Relaxed surfaces of Fe2B (Fddd)

Miller indices refer to the conventional cell with roughly a = 4.2 Å, b = 7.2 Å, c = 14.4 Å. A slab's termination, or an adsorbate's site, needn't be the most stable one. Unless it was free, the lattice is the bulk crystal's, which may come from another functional.

A (013) slab (20 B and 40 Fe atoms, net moment 97.3 μB), relaxed in r2SCAN:
60
Lattice="4.1776 0 0 0 13.0879 0 0 0 23.2" pbc="T T F"
Fe 1.586 0.411 7.307
B 0.467 3.797 7.252
Fe 2.592 6.955 7.307
B 3.71 10.341 7.252
Fe 2.59 4.24 7.455
Fe 1.587 10.784 7.455
Fe 3.591 1.961 7.651
Fe 0.587 8.505 7.651
B 1.475 2.477 7.845
B 2.703 9.021 7.845
Fe 0.488 5.763 7.897
Fe 3.69 12.307 7.897
B 2.737 0.638 9.163
B 1.44 7.182 9.163
Fe 0.511 3.797 9.337
Fe 3.666 10.341 9.337
Fe 0.624 1.113 9.534
Fe 3.553 7.657 9.534
Fe 2.595 5.401 9.557
Fe 1.583 11.945 9.557
Fe 2.617 2.725 9.865
Fe 1.56 9.269 9.865
B 0.502 5.833 10.08
B 3.676 12.377 10.08
B 3.601 4.221 11.149
B 0.576 10.765 11.149
Fe 2.662 0.755 11.296
Fe 1.516 7.298 11.296
Fe 0.558 2.399 11.595
Fe 1.531 4.615 11.605
Fe 3.62 8.943 11.595
Fe 2.647 11.158 11.605
Fe 3.605 6.259 11.904
Fe 0.573 12.803 11.904
B 2.665 2.793 12.051
B 1.512 9.337 12.051
B 1.587 1.181 13.12
B 2.591 7.725 13.12
Fe 3.649 4.289 13.335
Fe 0.529 10.833 13.335
Fe 3.671 1.613 13.643
Fe 0.506 8.157 13.643
Fe 1.464 5.9 13.666
Fe 2.713 12.444 13.666
Fe 1.577 3.216 13.863
Fe 2.6 9.76 13.863
B 3.529 6.376 14.037
B 0.649 12.92 14.037
Fe 1.601 1.251 15.304
Fe 2.576 7.795 15.304
B 0.614 4.537 15.355
B 3.564 11.081 15.355
Fe 2.676 5.053 15.549
Fe 1.502 11.596 15.549
Fe 3.676 2.774 15.745
Fe 0.502 9.318 15.745
Fe 3.675 0.059 15.893
B 1.622 3.217 15.948
Fe 0.503 6.602 15.893
B 2.556 9.76 15.948

A (013) slab with O added as an adsorbate (40 B, 80 Fe and 1 O atoms, net moment 194.6 μB), relaxed in r2SCAN with the first 64 atoms held:
121
Lattice="8.3552 0 0 0 13.0879 0 0 0 23.2" pbc="T T F"
B 0.467 3.797 6.002
B 4.645 3.797 6.002
B 3.71 10.341 6.002
B 7.888 10.341 6.002
Fe 1.586 0.411 6.057
Fe 5.763 0.411 6.057
Fe 2.592 6.955 6.057
Fe 6.77 6.955 6.057
Fe 2.59 4.24 6.205
Fe 6.768 4.24 6.205
Fe 1.587 10.784 6.205
Fe 5.765 10.784 6.205
Fe 3.591 1.961 6.401
Fe 7.768 1.961 6.401
Fe 0.587 8.505 6.401
Fe 4.765 8.505 6.401
B 1.475 2.477 6.595
B 5.653 2.477 6.595
Fe 0.488 5.763 6.647
Fe 4.665 5.763 6.647
B 2.703 9.021 6.595
B 6.88 9.021 6.595
Fe 3.69 12.307 6.647
Fe 7.868 12.307 6.647
B 2.737 0.638 7.913
B 6.915 0.638 7.913
B 1.44 7.182 7.913
B 5.618 7.182 7.913
Fe 0.511 3.797 8.087
Fe 4.689 3.797 8.087
Fe 3.666 10.341 8.087
Fe 7.844 10.341 8.087
Fe 0.624 1.113 8.284
Fe 4.802 1.113 8.284
Fe 2.595 5.401 8.307
Fe 6.773 5.401 8.307
Fe 3.553 7.657 8.284
Fe 7.731 7.657 8.284
Fe 1.583 11.945 8.307
Fe 5.76 11.945 8.307
Fe 2.617 2.725 8.615
Fe 6.795 2.725 8.615
Fe 1.56 9.269 8.615
Fe 5.738 9.269 8.615
B 0.502 5.833 8.83
B 4.68 5.833 8.83
B 3.676 12.377 8.83
B 7.853 12.377 8.83
B 3.601 4.221 9.899
B 7.779 4.221 9.899
B 0.576 10.765 9.899
B 4.754 10.765 9.899
Fe 2.662 0.755 10.046
Fe 6.839 0.755 10.046
Fe 1.516 7.298 10.046
Fe 5.694 7.298 10.046
Fe 0.558 2.399 10.345
Fe 4.736 2.399 10.345
Fe 3.62 8.943 10.345
Fe 7.797 8.943 10.345
Fe 1.531 4.615 10.355
Fe 5.708 4.615 10.355
Fe 2.647 11.158 10.355
Fe 6.825 11.158 10.355
Fe 3.604 6.261 10.651
Fe 7.786 6.259 10.652
Fe 0.571 12.805 10.659
Fe 4.744 12.808 10.655
B 2.665 2.792 10.8
B 6.844 2.792 10.801
B 1.529 9.333 10.832
B 5.694 9.333 10.799
B 1.578 1.182 11.87
B 5.756 1.183 11.866
B 2.586 7.742 11.861
B 6.771 7.723 11.863
Fe 4.708 10.823 12.048
Fe 3.646 4.286 12.081
Fe 7.823 4.289 12.087
Fe 0.519 10.829 12.086
Fe 3.666 1.604 12.396
Fe 7.844 1.608 12.393
Fe 1.463 5.901 12.409
Fe 5.648 5.899 12.41
Fe 4.695 8.149 12.379
Fe 0.503 8.157 12.393
Fe 2.685 12.448 12.407
Fe 6.865 12.45 12.395
Fe 1.573 3.219 12.609
Fe 5.748 3.22 12.604
Fe 6.785 9.759 12.61
Fe 2.589 9.778 12.688
B 3.54 6.367 12.777
B 7.703 6.379 12.78
B 0.629 12.901 12.81
B 4.797 12.893 12.799
B 3.66 11.17 13.937
Fe 5.773 1.261 14.04
Fe 2.608 7.779 14.032
B 7.724 11.126 14.012
Fe 1.601 1.264 14.051
B 0.614 4.544 14.103
B 4.789 4.549 14.082
Fe 6.748 7.803 14.052
Fe 2.673 5.063 14.299
Fe 6.852 5.065 14.299
Fe 5.713 11.653 14.345
Fe 4.673 9.375 14.427
Fe 1.52 11.695 14.396
Fe 3.673 2.786 14.497
Fe 7.85 2.782 14.496
Fe 0.467 9.304 14.535
Fe 0.512 6.623 14.608
Fe 3.68 0.091 14.667
Fe 7.838 0.087 14.654
B 1.62 3.228 14.693
B 5.798 3.228 14.683
Fe 4.686 6.613 14.653
B 6.711 9.793 14.677
B 2.692 9.718 14.953
O 1.752 10.258 15.765

A (013) slab with O added as an adsorbate (40 B, 80 Fe and 1 O atoms, net moment 194.3 μB), relaxed in r2SCAN with the first 64 atoms held:
121
Lattice="8.3552 0 0 0 13.0879 0 0 0 23.2" pbc="T T F"
B 0.467 3.797 6.002
B 4.645 3.797 6.002
B 3.71 10.341 6.002
B 7.888 10.341 6.002
Fe 1.586 0.411 6.057
Fe 5.763 0.411 6.057
Fe 2.592 6.955 6.057
Fe 6.77 6.955 6.057
Fe 2.59 4.24 6.205
Fe 6.768 4.24 6.205
Fe 1.587 10.784 6.205
Fe 5.765 10.784 6.205
Fe 3.591 1.961 6.401
Fe 7.768 1.961 6.401
Fe 0.587 8.505 6.401
Fe 4.765 8.505 6.401
B 1.475 2.477 6.595
B 5.653 2.477 6.595
Fe 0.488 5.763 6.647
Fe 4.665 5.763 6.647
B 2.703 9.021 6.595
B 6.88 9.021 6.595
Fe 3.69 12.307 6.647
Fe 7.868 12.307 6.647
B 2.737 0.638 7.913
B 6.915 0.638 7.913
B 1.44 7.182 7.913
B 5.618 7.182 7.913
Fe 0.511 3.797 8.087
Fe 4.689 3.797 8.087
Fe 3.666 10.341 8.087
Fe 7.844 10.341 8.087
Fe 0.624 1.113 8.284
Fe 4.802 1.113 8.284
Fe 2.595 5.401 8.307
Fe 6.773 5.401 8.307
Fe 3.553 7.657 8.284
Fe 7.731 7.657 8.284
Fe 1.583 11.945 8.307
Fe 5.76 11.945 8.307
Fe 2.617 2.725 8.615
Fe 6.795 2.725 8.615
Fe 1.56 9.269 8.615
Fe 5.738 9.269 8.615
B 0.502 5.833 8.83
B 4.68 5.833 8.83
B 3.676 12.377 8.83
B 7.853 12.377 8.83
B 3.601 4.221 9.899
B 7.779 4.221 9.899
B 0.576 10.765 9.899
B 4.754 10.765 9.899
Fe 2.662 0.755 10.046
Fe 6.839 0.755 10.046
Fe 1.516 7.298 10.046
Fe 5.694 7.298 10.046
Fe 0.558 2.399 10.345
Fe 4.736 2.399 10.345
Fe 3.62 8.943 10.345
Fe 7.797 8.943 10.345
Fe 1.531 4.615 10.355
Fe 5.708 4.615 10.355
Fe 2.647 11.158 10.355
Fe 6.825 11.158 10.355
Fe 0.571 12.803 10.646
Fe 3.606 6.26 10.652
Fe 7.78 6.261 10.661
Fe 4.748 12.804 10.651
B 2.668 2.797 10.8
B 6.847 2.793 10.794
B 1.511 9.339 10.796
B 5.69 9.338 10.8
B 1.586 1.172 11.865
B 5.763 1.173 11.871
B 2.599 7.732 11.891
B 6.776 7.719 11.885
Fe 3.649 4.281 12.089
Fe 7.827 4.289 12.089
Fe 0.52 10.832 12.073
Fe 4.708 10.83 12.075
Fe 3.672 1.602 12.384
Fe 7.85 1.609 12.39
Fe 1.475 5.893 12.403
Fe 5.649 5.909 12.447
Fe 0.508 8.152 12.397
Fe 4.697 8.153 12.393
Fe 2.709 12.441 12.403
Fe 6.885 12.441 12.408
Fe 1.584 3.203 12.609
Fe 5.762 3.21 12.608
Fe 2.601 9.763 12.602
Fe 6.777 9.753 12.616
B 3.543 6.363 12.751
B 7.727 6.374 12.822
B 0.642 12.91 12.779
B 4.82 12.908 12.79
Fe 1.603 1.229 14.042
Fe 5.778 1.246 14.05
B 0.603 4.493 14.057
B 4.794 4.516 14.064
Fe 2.587 7.833 14.092
Fe 6.756 7.774 14.1
B 3.574 11.117 14.07
B 7.741 11.094 14.096
Fe 6.858 5.054 14.323
Fe 1.496 11.609 14.284
Fe 5.686 11.606 14.302
Fe 2.67 5.016 14.364
Fe 3.676 2.755 14.471
Fe 7.842 2.762 14.498
Fe 4.68 9.347 14.455
Fe 0.5 9.351 14.453
Fe 7.853 0.064 14.644
Fe 3.678 0.07 14.653
B 1.612 3.178 14.679
B 5.797 3.212 14.697
Fe 0.565 6.559 14.679
Fe 4.618 6.572 14.673
B 2.558 9.818 14.661
B 6.731 9.769 14.693
O 2.444 6.541 15.472
